Relaxed point defects in GeGa2Te2 (P-3m1)

Each is one defect in a periodic cell, named by the atoms that it adds and removes. Nearby atoms may have rearranged, and its site needn't be the most stable one. Unless it was free, the lattice is the bulk crystal's, which may come from another functional.

Ge in place of one Ga atom (Ga151Ge77Te152, charge +1), relaxed in r2SCAN+rVV10:
380
Lattice="-2.0286 -17.5681 0 -16.2287 -7.0272 0 0 0 -40.3768" pbc="T T T"
Ge -6.094 -17.567 -39.15
Ge -16.197 -21.062 -39.144
Ge -12.165 -21.075 -39.15
Ge -14.192 -17.557 -39.146
Ge -10.144 -17.566 -39.143
Ge -16.226 -14.052 -39.143
Ge -12.168 -14.052 -39.136
Ge -8.124 -14.049 -39.147
Ge -4.09 -14.031 -39.145
Ge -14.203 -10.551 -39.149
Ge -10.145 -10.535 -39.144
Ge -6.098 -10.531 -39.147
Ge -2.031 -10.532 -39.149
Ge -16.227 -7.056 -39.146
Ge -12.162 -7.034 -39.15
Ge -8.111 -7.023 -39.141
Ge -4.055 -7.024 -39.141
Ge -6.085 -3.513 -39.14
Ge -2.031 -3.517 -39.149
Ge -14.181 -22.262 -38.352
Ge -2.026 -15.222 -38.44
Ge -4.059 -11.695 -38.35
Ge -14.184 -8.211 -38.353
Ge -2.037 -1.177 -38.352
Ge -16.223 -18.723 -38.35
Ge -12.168 -18.739 -38.339
Ge -8.114 -18.741 -38.34
Ge -14.195 -15.222 -38.336
Ge -10.138 -15.229 -38.334
Ge -6.096 -15.231 -38.35
Ge -16.227 -11.713 -38.341
Ge -12.165 -11.71 -38.34
Ge -8.114 -11.711 -38.342
Ge -10.132 -8.199 -38.338
Ge -6.078 -8.196 -38.339
Ge -2.022 -8.196 -38.34
Ge -8.111 -4.685 -38.34
Ge -4.053 -4.684 -38.338
Ge -2.025 -15.224 -35.961
Ga -14.158 -22.225 -35.929
Ga -16.184 -18.72 -35.926
Ga -12.151 -18.732 -35.91
Ga -8.104 -18.732 -35.911
Ga -14.185 -15.225 -35.907
Ga -10.14 -15.211 -35.905
Ga -6.119 -15.195 -35.926
Ga -16.223 -11.725 -35.912
Ga -12.174 -11.715 -35.911
Ga -8.121 -11.697 -35.912
Ga -4.088 -11.693 -35.926
Ga -14.199 -8.236 -35.929
Ga -10.136 -8.193 -35.909
Ga -6.081 -8.191 -35.909
Ga -2.017 -8.197 -35.912
Ga -8.106 -4.677 -35.909
Ga -4.051 -4.688 -35.908
Ga -2.014 -1.206 -35.929
Te -16.239 -23.408 -34.693
Te -4.035 -16.38 -34.69
Te -2.021 -12.905 -34.689
Te -14.186 -19.906 -34.642
Te -10.128 -19.905 -34.644
Te -16.22 -16.401 -34.641
Te -12.157 -16.397 -34.641
Te -8.102 -16.392 -34.637
Te -14.197 -12.886 -34.64
Te -10.139 -12.87 -34.641
Te -6.086 -12.875 -34.642
Te -16.221 -9.376 -34.647
Te -12.167 -9.361 -34.644
Te -8.108 -9.361 -34.642
Te -4.042 -9.372 -34.644
Te -10.142 -5.852 -34.64
Te -6.079 -5.853 -34.638
Te -2.022 -5.859 -34.642
Te -4.042 -2.332 -34.646
Te -14.208 -22.26 -31.125
Te -16.24 -18.744 -31.119
Te -12.175 -18.749 -31.127
Te -8.119 -18.747 -31.119
Te -14.207 -15.231 -31.125
Te -10.153 -15.232 -31.12
Te -6.09 -15.23 -31.121
Te -2.031 -15.234 -31.118
Te -16.235 -11.718 -31.12
Te -12.176 -11.713 -31.123
Te -8.12 -11.717 -31.125
Te -4.058 -11.715 -31.124
Te -14.209 -8.201 -31.124
Te -10.147 -8.206 -31.125
Te -6.088 -8.202 -31.122
Te -2.035 -8.199 -31.13
Te -8.122 -4.693 -31.125
Te -4.063 -4.687 -31.125
Te -2.037 -1.169 -31.127
Ga -16.228 -23.433 -29.85
Ga -14.204 -19.914 -29.857
Ga -10.147 -19.922 -29.854
Ga -16.239 -16.396 -29.856
Ga -12.182 -16.41 -29.854
Ga -8.122 -16.403 -29.855
Ga -14.2 -12.889 -29.855
Ga -10.148 -12.889 -29.854
Ga -6.09 -12.883 -29.856
Ga -2.036 -12.893 -29.85
Ga -16.241 -9.374 -29.857
Ga -12.178 -9.37 -29.855
Ga -8.116 -9.378 -29.856
Ga -4.056 -9.371 -29.855
Ga -10.149 -5.867 -29.856
Ga -6.091 -5.858 -29.855
Ga -2.036 -5.864 -29.854
Ga -4.056 -2.348 -29.853
Ga -4.062 -16.401 -29.85
Ga -16.228 -23.433 -27.427
Ga -14.204 -19.916 -27.431
Ga -10.149 -19.921 -27.429
Ga -16.24 -16.4 -27.431
Ga -12.18 -16.408 -27.43
Ga -8.119 -16.403 -27.43
Ga -4.062 -16.4 -27.427
Ga -14.202 -12.889 -27.431
Ga -10.147 -12.888 -27.43
Ga -6.091 -12.886 -27.43
Ga -2.036 -12.892 -27.427
Ga -16.24 -9.374 -27.431
Ga -12.18 -9.372 -27.431
Ga -8.12 -9.377 -27.43
Ga -4.06 -9.377 -27.43
Ga -10.152 -5.864 -27.431
Ga -6.091 -5.858 -27.43
Ga -2.036 -5.867 -27.429
Ga -4.054 -2.346 -27.429
Te -14.206 -22.257 -26.163
Te -16.234 -18.743 -26.169
Te -12.178 -18.747 -26.163
Te -8.119 -18.747 -26.17
Te -14.209 -15.232 -26.167
Te -10.151 -15.231 -26.169
Te -6.093 -15.228 -26.165
Te -2.031 -15.233 -26.164
Te -16.236 -11.718 -26.171
Te -12.177 -11.715 -26.167
Te -8.12 -11.716 -26.163
Te -4.064 -11.718 -26.163
Te -14.21 -8.206 -26.165
Te -10.151 -8.204 -26.166
Te -6.091 -8.203 -26.169
Te -2.038 -8.204 -26.159
Te -8.123 -4.694 -26.164
Te -4.061 -4.688 -26.166
Te -2.034 -1.171 -26.16
Te -16.229 -23.422 -22.657
Te -14.203 -19.91 -22.661
Te -10.146 -19.907 -22.652
Te -16.229 -16.396 -22.652
Te -12.175 -16.397 -22.664
Te -8.117 -16.398 -22.657
Te -4.066 -16.397 -22.655
Te -14.198 -12.887 -22.659
Te -10.147 -12.885 -22.654
Te -6.085 -12.878 -22.66
Te -2.033 -12.885 -22.657
Te -16.229 -9.371 -22.655
Te -12.177 -9.368 -22.658
Te -8.122 -9.372 -22.657
Te -4.055 -9.371 -22.661
Te -10.139 -5.86 -22.661
Te -6.085 -5.852 -22.659
Te -2.035 -5.858 -22.661
Te -4.055 -2.344 -22.658
Ga -16.231 -21.078 -21.396
Ga -12.175 -21.088 -21.397
Ga -14.196 -17.57 -21.395
Ga -10.15 -17.562 -21.393
Ga -6.091 -17.576 -21.393
Ga -2.03 -17.566 -21.396
Ga -12.172 -14.064 -21.391
Ga -8.108 -14.053 -21.397
Ga -4.063 -14.055 -21.393
Ga -16.232 -14.048 -21.396
Ga -14.199 -10.548 -21.396
Ga -10.151 -10.542 -21.393
Ga -6.087 -10.534 -21.398
Ga -2.026 -10.545 -21.393
Ga -12.169 -7.025 -21.397
Ga -8.105 -7.03 -21.397
Ga -4.062 -7.033 -21.395
Ga -6.083 -3.507 -21.393
Ga -2.025 -3.52 -21.394
Ga -16.232 -21.077 -18.982
Ga -12.175 -21.087 -18.984
Ga -14.194 -17.563 -18.981
Ga -10.151 -17.566 -18.979
Ga -6.087 -17.569 -18.979
Ga -12.171 -14.061 -18.977
Ga -8.106 -14.053 -18.983
Ga -16.231 -14.049 -18.983
Ga -4.057 -14.048 -18.979
Ga -14.195 -10.54 -18.982
Ga -10.149 -10.542 -18.979
Ga -6.086 -10.532 -18.984
Ga -2.025 -10.547 -18.98
Ga -12.166 -7.019 -18.983
Ga -8.107 -7.034 -18.983
Ga -4.061 -7.026 -18.981
Ga -6.082 -3.506 -18.98
Ga -2.026 -3.519 -18.98
Ga 0.001 -0.002 -18.982
Te -14.202 -22.251 -17.719
Te -16.222 -18.738 -17.718
Te -12.172 -18.744 -17.719
Te -8.116 -18.735 -17.717
Te -14.202 -15.225 -17.717
Te -10.135 -15.224 -17.72
Te -6.08 -15.227 -17.719
Te -2.027 -15.226 -17.722
Te -16.224 -11.71 -17.719
Te -12.171 -11.716 -17.717
Te -8.11 -11.711 -17.723
Te -4.058 -11.708 -17.718
Te -14.193 -8.197 -17.723
Te -10.14 -8.197 -17.721
Te -6.082 -8.199 -17.713
Te -2.027 -8.199 -17.726
Te -8.111 -4.687 -17.726
Te -4.055 -4.685 -17.718
Te -2.027 -1.174 -17.721
Te -16.221 -23.424 -14.216
Te -14.195 -19.907 -14.212
Te -10.134 -19.902 -14.211
Te -16.219 -16.389 -14.218
Te -12.165 -16.392 -14.209
Te -8.106 -16.391 -14.211
Te -4.047 -16.389 -14.213
Te -14.194 -12.877 -14.211
Te -10.135 -12.88 -14.214
Te -6.078 -12.879 -14.211
Te -2.02 -12.876 -14.207
Te -16.226 -9.362 -14.211
Te -12.164 -9.366 -14.212
Te -8.105 -9.364 -14.209
Te -4.049 -9.364 -14.21
Te -2.021 -5.853 -14.206
Te -10.136 -5.848 -14.206
Te -6.081 -5.849 -14.215
Te -4.05 -2.338 -14.213
Ga -14.201 -22.248 -12.947
Ga -16.221 -18.726 -12.947
Ga -12.166 -18.737 -12.946
Ga -8.105 -18.731 -12.946
Ga -14.196 -15.219 -12.946
Ga -10.137 -15.218 -12.945
Ga -6.077 -15.221 -12.946
Ga -2.016 -15.221 -12.947
Ga -16.222 -11.702 -12.946
Ga -12.164 -11.709 -12.947
Ga -8.108 -11.707 -12.947
Ga -4.055 -11.706 -12.945
Ga -14.195 -8.195 -12.947
Ga -10.137 -8.193 -12.947
Ga -6.077 -8.187 -12.946
Ga -2.018 -8.197 -12.945
Ga -8.108 -4.674 -12.945
Ga -4.054 -4.681 -12.946
Ga -2.028 -1.161 -12.947
Ga -14.203 -22.248 -10.522
Ga -16.221 -18.729 -10.522
Ga -12.165 -18.737 -10.521
Ga -8.105 -18.73 -10.521
Ga -14.2 -15.222 -10.521
Ga -10.139 -15.218 -10.519
Ga -6.078 -15.224 -10.521
Ga -2.017 -15.221 -10.521
Ga -16.221 -11.701 -10.521
Ga -12.165 -11.712 -10.522
Ga -8.108 -11.707 -10.522
Ga -4.056 -11.707 -10.52
Ga -14.195 -8.196 -10.522
Ga -10.137 -8.193 -10.521
Ga -6.075 -8.185 -10.521
Ga -2.018 -8.197 -10.52
Ga -8.11 -4.674 -10.52
Ga -4.054 -4.682 -10.521
Ga -2.03 -1.162 -10.522
Te -14.195 -19.908 -9.252
Te -10.135 -19.902 -9.251
Te -12.168 -16.393 -9.253
Te -8.108 -16.39 -9.251
Te -4.048 -16.391 -9.252
Te -14.196 -12.879 -9.253
Te -6.08 -12.882 -9.251
Te -2.021 -12.877 -9.255
Te -16.226 -9.361 -9.254
Te -12.164 -9.368 -9.254
Te -8.105 -9.363 -9.257
Te -4.049 -9.364 -9.252
Te -2.02 -5.851 -9.257
Te -10.14 -5.849 -9.257
Te -4.051 -2.339 -9.251
Te -16.222 -23.425 -9.249
Te -16.221 -16.395 -9.246
Te -10.136 -12.878 -9.25
Te -6.081 -5.847 -9.248
Te -14.207 -22.255 -5.712
Te -16.237 -18.742 -5.714
Te -12.18 -18.747 -5.716
Te -8.122 -18.742 -5.716
Te -14.208 -15.23 -5.718
Te -10.154 -15.23 -5.716
Te -6.096 -15.228 -5.715
Te -2.033 -15.231 -5.714
Te -16.234 -11.716 -5.711
Te -12.179 -11.715 -5.718
Te -8.123 -11.717 -5.714
Te -4.065 -11.715 -5.713
Te -14.209 -8.204 -5.715
Te -10.15 -8.204 -5.719
Te -6.092 -8.201 -5.713
Te -2.038 -8.201 -5.719
Te -8.12 -4.691 -5.718
Te -4.063 -4.686 -5.716
Te -2.035 -1.172 -5.716
Ga -16.231 -23.431 -4.458
Ga -14.209 -19.913 -4.455
Ga -10.147 -19.918 -4.458
Ga -16.237 -16.396 -4.457
Ga -12.18 -16.405 -4.457
Ga -8.124 -16.401 -4.457
Ga -4.064 -16.398 -4.461
Ga -14.201 -12.889 -4.456
Ga -10.152 -12.888 -4.455
Ga -6.092 -12.887 -4.456
Ga -2.035 -12.889 -4.458
Ga -16.238 -9.372 -4.455
Ga -12.177 -9.374 -4.458
Ga -8.12 -9.375 -4.457
Ga -4.062 -9.372 -4.455
Ga -10.147 -5.864 -4.457
Ga -6.091 -5.858 -4.455
Ga -2.035 -5.862 -4.457
Ga -4.062 -2.346 -4.458
Ge -16.227 -23.429 -2.026
Ge -14.203 -19.907 -2.022
Ge -10.146 -19.912 -2.026
Ge -16.233 -16.393 -2.026
Ge -12.174 -16.396 -2.026
Ge -8.12 -16.398 -2.026
Ge -4.061 -16.394 -2.028
Ge -14.2 -12.885 -2.025
Ge -10.148 -12.882 -2.024
Ge -6.095 -12.883 -2.024
Ge -2.031 -12.883 -2.026
Ge -16.237 -9.373 -2.023
Ge -12.177 -9.374 -2.028
Ge -8.121 -9.368 -2.026
Ge -4.063 -9.369 -2.024
Ge -10.142 -5.858 -2.026
Ge -6.086 -5.854 -2.024
Ge -2.032 -5.859 -2.026
Ge -4.063 -2.342 -2.027
Ge -16.229 -21.089 -1.233
Ge -12.171 -21.085 -1.229
Ge -14.199 -17.566 -1.226
Ge -10.144 -17.573 -1.224
Ge -6.086 -17.568 -1.23
Ge -16.225 -14.053 -1.224
Ge -12.168 -14.057 -1.219
Ge -8.117 -14.06 -1.226
Ge -4.054 -14.056 -1.233
Ge -14.202 -10.545 -1.228
Ge -10.143 -10.542 -1.224
Ge -6.089 -10.542 -1.226
Ge -2.029 -10.542 -1.228
Ge -12.166 -7.035 -1.229
Ge -8.108 -7.029 -1.223
Ge -4.055 -7.03 -1.221
Ge -6.085 -3.516 -1.221
Ge -2.034 -3.518 -1.227
Ge 0.001 0.001 -1.234

Ga in place of one Ge atom (Ga153Ge75Te152, charge -1), relaxed in r2SCAN+rVV10:
380
Lattice="-2.0286 -17.5681 0 -16.2287 -7.0272 0 0 0 -40.3768" pbc="T T T"
Ge -16.243 -21.072 -39.128
Ge -12.183 -21.081 -39.137
Ge -14.204 -17.552 -39.137
Ge -10.146 -17.572 -39.138
Ge -6.079 -17.578 -39.132
Ga -2.027 -17.561 -39.131
Ge -8.101 -14.057 -39.137
Ge -16.224 -14.039 -39.138
Ge -12.158 -14.048 -39.139
Ge -4.036 -14.045 -39.128
Ge -14.188 -10.525 -39.13
Ge -10.142 -10.533 -39.138
Ge -6.089 -10.534 -39.136
Ge -2.029 -10.54 -39.138
Ge -12.177 -7.042 -39.126
Ge -8.108 -7.019 -39.135
Ge -4.052 -7.029 -39.138
Ge -6.082 -3.51 -39.136
Ge -2.041 -3.494 -39.127
Ge -2.004 -1.156 -38.352
Ge -14.206 -22.258 -38.346
Ge -16.218 -18.734 -38.345
Ge -12.175 -18.736 -38.348
Ge -8.11 -18.734 -38.346
Ge -14.187 -15.213 -38.347
Ge -10.13 -15.23 -38.349
Ge -6.066 -15.229 -38.346
Ge -2.019 -15.243 -38.347
Ge -16.224 -11.697 -38.349
Ge -12.164 -11.712 -38.345
Ge -8.111 -11.713 -38.346
Ge -4.059 -11.707 -38.346
Ge -14.215 -8.187 -38.35
Ge -10.131 -8.19 -38.345
Ge -6.077 -8.195 -38.346
Ge -2.016 -8.198 -38.347
Ge -8.111 -4.677 -38.346
Ge -4.049 -4.692 -38.346
Ga -14.207 -22.251 -35.917
Ga -16.228 -18.726 -35.914
Ga -12.17 -18.733 -35.919
Ga -8.099 -18.736 -35.915
Ga -14.187 -15.209 -35.918
Ga -10.128 -15.223 -35.921
Ga -6.06 -15.225 -35.918
Ga -2.014 -15.188 -35.927
Ga -16.217 -11.689 -35.921
Ga -12.152 -11.696 -35.914
Ga -8.095 -11.709 -35.917
Ga -4.042 -11.702 -35.916
Ga -14.164 -8.202 -35.93
Ga -10.135 -8.197 -35.914
Ga -6.073 -8.185 -35.917
Ga -2.017 -8.184 -35.917
Ga -8.113 -4.678 -35.916
Ga -4.049 -4.671 -35.915
Ga -2.04 -1.171 -35.932
Te -16.224 -23.42 -34.651
Te -14.194 -19.903 -34.653
Te -10.141 -19.901 -34.655
Te -16.213 -16.379 -34.653
Te -12.157 -16.387 -34.657
Te -8.099 -16.389 -34.654
Te -4.038 -16.391 -34.655
Te -14.185 -12.871 -34.655
Te -10.123 -12.885 -34.656
Te -6.068 -12.879 -34.652
Te -16.216 -9.355 -34.657
Te -8.095 -9.365 -34.653
Te -4.044 -9.356 -34.653
Te -10.138 -5.849 -34.653
Te -6.079 -5.846 -34.652
Te -2.014 -5.843 -34.654
Te -2.018 -12.851 -34.622
Te -12.141 -9.37 -34.621
Te -4.06 -2.344 -34.625
Te -14.206 -22.256 -31.125
Te -16.235 -18.744 -31.116
Te -12.175 -18.747 -31.125
Te -8.118 -18.746 -31.116
Te -14.206 -15.231 -31.121
Te -10.152 -15.231 -31.117
Te -6.093 -15.228 -31.123
Te -2.031 -15.235 -31.123
Te -16.236 -11.718 -31.121
Te -12.177 -11.714 -31.119
Te -8.12 -11.718 -31.124
Te -4.063 -11.716 -31.121
Te -14.209 -8.203 -31.125
Te -10.147 -8.203 -31.122
Te -6.089 -8.202 -31.119
Te -2.034 -8.204 -31.125
Te -8.122 -4.693 -31.122
Te -4.061 -4.689 -31.121
Te -2.035 -1.171 -31.128
Ga -16.228 -23.433 -29.856
Ga -14.202 -19.914 -29.856
Ga -10.147 -19.921 -29.855
Ga -16.236 -16.399 -29.854
Ga -12.181 -16.409 -29.854
Ga -8.119 -16.401 -29.856
Ga -4.062 -16.4 -29.856
Ga -14.203 -12.888 -29.855
Ga -10.148 -12.888 -29.854
Ga -6.091 -12.887 -29.854
Ga -2.037 -12.896 -29.857
Ga -16.24 -9.374 -29.858
Ga -12.18 -9.369 -29.857
Ga -8.118 -9.378 -29.856
Ga -4.058 -9.375 -29.855
Ga -10.153 -5.864 -29.855
Ga -6.091 -5.857 -29.855
Ga -2.034 -5.866 -29.854
Ga -4.053 -2.348 -29.855
Ga -16.23 -23.433 -27.431
Ga -14.203 -19.914 -27.431
Ga -10.148 -19.92 -27.43
Ga -16.238 -16.401 -27.429
Ga -12.181 -16.407 -27.429
Ga -8.12 -16.402 -27.431
Ga -4.063 -16.402 -27.432
Ga -14.202 -12.889 -27.431
Ga -10.148 -12.889 -27.429
Ga -6.094 -12.886 -27.429
Ga -2.037 -12.895 -27.432
Ga -16.241 -9.375 -27.432
Ga -12.181 -9.373 -27.432
Ga -8.119 -9.377 -27.431
Ga -4.062 -9.376 -27.43
Ga -10.149 -5.864 -27.43
Ga -6.092 -5.858 -27.43
Ga -2.035 -5.868 -27.429
Ga -4.056 -2.349 -27.431
Te -14.205 -22.257 -26.161
Te -16.238 -18.747 -26.165
Te -12.176 -18.746 -26.157
Te -8.118 -18.746 -26.165
Te -14.208 -15.231 -26.16
Te -10.152 -15.233 -26.161
Te -6.093 -15.229 -26.161
Te -2.032 -15.235 -26.16
Te -16.236 -11.719 -26.163
Te -12.178 -11.715 -26.161
Te -8.122 -11.715 -26.156
Te -4.064 -11.718 -26.161
Te -14.211 -8.206 -26.16
Te -10.152 -8.205 -26.162
Te -6.092 -8.202 -26.16
Te -2.038 -8.206 -26.154
Te -8.121 -4.692 -26.158
Te -4.061 -4.689 -26.16
Te -2.036 -1.172 -26.156
Te -16.233 -23.425 -22.658
Te -14.206 -19.912 -22.659
Te -10.145 -19.91 -22.654
Te -16.232 -16.4 -22.655
Te -12.175 -16.398 -22.663
Te -8.118 -16.4 -22.657
Te -4.064 -16.395 -22.654
Te -14.203 -12.888 -22.659
Te -10.146 -12.887 -22.651
Te -6.085 -12.88 -22.664
Te -2.033 -12.887 -22.663
Te -16.233 -9.375 -22.657
Te -12.178 -9.369 -22.658
Te -8.122 -9.371 -22.659
Te -4.057 -9.371 -22.655
Te -10.143 -5.86 -22.66
Te -6.088 -5.854 -22.658
Te -2.034 -5.857 -22.662
Te -4.057 -2.343 -22.66
Ga -16.234 -21.082 -21.396
Ga -12.176 -21.088 -21.396
Ga -14.2 -17.571 -21.396
Ga -10.15 -17.565 -21.394
Ga -6.091 -17.576 -21.394
Ga -16.234 -14.052 -21.396
Ga -12.175 -14.063 -21.392
Ga -8.106 -14.056 -21.396
Ga -4.062 -14.052 -21.394
Ga -14.202 -10.548 -21.396
Ga -10.151 -10.542 -21.393
Ga -6.089 -10.539 -21.398
Ga -2.027 -10.55 -21.393
Ga -12.173 -7.027 -21.396
Ga -8.11 -7.03 -21.396
Ga -4.062 -7.03 -21.395
Ga -6.082 -3.51 -21.394
Ga -2.029 -3.519 -21.394
Ga -0.002 -0.002 -21.395
Ga -18.255 -24.592 -18.982
Ga -16.228 -21.077 -18.983
Ga -12.175 -21.085 -18.983
Ga -14.194 -17.564 -18.983
Ga -10.148 -17.565 -18.982
Ga -6.085 -17.568 -18.981
Ga -12.168 -14.056 -18.979
Ga -8.106 -14.053 -18.983
Ga -16.23 -14.046 -18.983
Ga -4.055 -14.047 -18.981
Ga -14.195 -10.542 -18.983
Ga -10.152 -10.54 -18.98
Ga -6.082 -10.532 -18.985
Ga -2.023 -10.543 -18.981
Ga -12.166 -7.018 -18.984
Ga -8.108 -7.031 -18.983
Ga -4.058 -7.026 -18.982
Ga -6.082 -3.507 -18.981
Ga -2.024 -3.514 -18.981
Te -14.201 -22.252 -17.718
Te -16.223 -18.739 -17.719
Te -12.169 -18.741 -17.722
Te -8.114 -18.735 -17.719
Te -14.2 -15.224 -17.723
Te -10.135 -15.224 -17.72
Te -6.08 -15.227 -17.721
Te -2.024 -15.22 -17.721
Te -16.225 -11.708 -17.717
Te -12.172 -11.715 -17.715
Te -8.111 -11.707 -17.727
Te -4.054 -11.708 -17.72
Te -14.193 -8.199 -17.726
Te -10.139 -8.195 -17.721
Te -6.083 -8.198 -17.716
Te -2.025 -8.195 -17.725
Te -8.113 -4.685 -17.725
Te -4.052 -4.685 -17.722
Te -2.025 -1.171 -17.722
Te -16.22 -23.421 -14.221
Te -14.194 -19.905 -14.216
Te -10.135 -19.902 -14.217
Te -16.218 -16.389 -14.222
Te -12.165 -16.392 -14.216
Te -8.104 -16.389 -14.215
Te -4.046 -16.389 -14.217
Te -14.192 -12.877 -14.216
Te -10.134 -12.88 -14.219
Te -6.078 -12.878 -14.217
Te -2.021 -12.875 -14.213
Te -16.223 -9.361 -14.217
Te -12.163 -9.365 -14.216
Te -8.104 -9.363 -14.214
Te -4.048 -9.363 -14.215
Te -10.136 -5.847 -14.213
Te -6.08 -5.848 -14.219
Te -2.019 -5.849 -14.213
Te -4.051 -2.338 -14.216
Ga -14.198 -22.246 -12.946
Ga -16.221 -18.727 -12.946
Ga -12.164 -18.735 -12.945
Ga -8.106 -18.73 -12.945
Ga -14.195 -15.219 -12.945
Ga -10.137 -15.219 -12.945
Ga -6.076 -15.22 -12.945
Ga -2.016 -15.22 -12.945
Ga -16.219 -11.701 -12.945
Ga -12.162 -11.708 -12.946
Ga -8.108 -11.706 -12.946
Ga -4.054 -11.705 -12.945
Ga -14.193 -8.193 -12.946
Ga -10.136 -8.191 -12.945
Ga -6.077 -8.187 -12.946
Ga -2.018 -8.194 -12.946
Ga -8.108 -4.675 -12.945
Ga -4.052 -4.681 -12.945
Ga -2.026 -1.163 -12.946
Ga -14.2 -22.246 -10.521
Ga -16.222 -18.728 -10.52
Ga -12.165 -18.736 -10.519
Ga -8.104 -18.731 -10.519
Ga -14.197 -15.22 -10.52
Ga -10.138 -15.217 -10.518
Ga -6.078 -15.223 -10.52
Ga -2.017 -15.221 -10.519
Ga -16.22 -11.701 -10.519
Ga -12.165 -11.71 -10.521
Ga -8.108 -11.707 -10.521
Ga -4.054 -11.706 -10.519
Ga -14.194 -8.194 -10.521
Ga -10.136 -8.193 -10.52
Ga -6.076 -8.186 -10.52
Ga -2.019 -8.197 -10.52
Ga -8.108 -4.673 -10.519
Ga -4.055 -4.681 -10.52
Ga -2.029 -1.163 -10.52
Te -16.221 -23.423 -9.25
Te -14.195 -19.906 -9.253
Te -10.134 -19.901 -9.25
Te -12.166 -16.392 -9.254
Te -8.108 -16.392 -9.253
Te -4.048 -16.391 -9.253
Te -14.194 -12.879 -9.254
Te -10.136 -12.877 -9.25
Te -6.079 -12.88 -9.254
Te -2.021 -12.877 -9.255
Te -16.225 -9.36 -9.254
Te -12.164 -9.367 -9.254
Te -8.104 -9.364 -9.257
Te -4.049 -9.363 -9.253
Te -2.022 -5.851 -9.259
Te -10.136 -5.849 -9.259
Te -4.05 -2.339 -9.251
Te -16.221 -16.392 -9.247
Te -6.081 -5.848 -9.249
Te -14.196 -22.251 -5.726
Te -16.241 -18.746 -5.703
Te -12.178 -18.746 -5.71
Te -8.122 -18.746 -5.706
Te -14.21 -15.238 -5.71
Te -10.161 -15.233 -5.703
Te -6.114 -15.226 -5.73
Te -2.04 -15.228 -5.71
Te -16.237 -11.741 -5.725
Te -12.185 -11.716 -5.709
Te -8.129 -11.712 -5.709
Te -4.07 -11.722 -5.706
Te -14.209 -8.209 -5.711
Te -10.154 -8.206 -5.705
Te -6.096 -8.205 -5.703
Te -2.045 -8.215 -5.711
Te -8.119 -4.695 -5.708
Te -4.064 -4.691 -5.709
Te -2.042 -1.179 -5.714
Ga -16.223 -23.425 -4.453
Ga -4.084 -16.396 -4.453
Ga -16.242 -9.397 -4.453
Ga -14.206 -19.918 -4.445
Ga -10.148 -19.92 -4.445
Ga -16.24 -16.401 -4.444
Ga -12.185 -16.411 -4.442
Ga -8.124 -16.4 -4.443
Ga -14.206 -12.894 -4.445
Ga -10.156 -12.887 -4.445
Ga -6.101 -12.896 -4.449
Ga -2.039 -12.894 -4.435
Ga -12.185 -9.375 -4.44
Ga -8.123 -9.375 -4.439
Ga -4.068 -9.383 -4.443
Ga -10.156 -5.863 -4.442
Ga -6.091 -5.858 -4.442
Ga -2.036 -5.871 -4.447
Ga -4.061 -2.35 -4.441
Ge -16.247 -23.436 -2.03
Ge -14.212 -19.915 -2.016
Ge -10.149 -19.915 -2.015
Ge -16.238 -16.394 -2.015
Ge -12.18 -16.4 -2.013
Ge -8.114 -16.403 -2.014
Ge -4.045 -16.404 -2.031
Ge -14.205 -12.876 -2.015
Ge -10.146 -12.884 -2.016
Ge -6.087 -12.893 -2.018
Ge -2.032 -12.894 -2.008
Ge -16.238 -9.354 -2.03
Ge -12.186 -9.368 -2.011
Ge -8.122 -9.372 -2.01
Ge -4.065 -9.375 -2.014
Ge -10.156 -5.86 -2.013
Ge -6.09 -5.857 -2.012
Ge -2.034 -5.85 -2.017
Ge -4.056 -2.339 -2.011
Ge -16.227 -21.1 -1.212
Ge -12.175 -21.084 -1.218
Ge -14.206 -17.573 -1.218
Ge -10.143 -17.573 -1.22
Ge -6.075 -17.563 -1.215
Ge -16.228 -14.053 -1.219
Ge -12.173 -14.057 -1.22
Ge -8.114 -14.061 -1.218
Ge -4.057 -14.068 -1.212
Ge -6.089 -10.551 -1.218
Ge -14.213 -10.538 -1.213
Ge -10.151 -10.542 -1.219
Ge -2.031 -10.55 -1.219
Ge -12.182 -7.028 -1.21
Ge -8.117 -7.029 -1.218
Ge -4.054 -7.033 -1.22
Ge -6.081 -3.514 -1.218
Ge -2.023 -3.512 -1.212
Ge 0 -0.004 -1.192
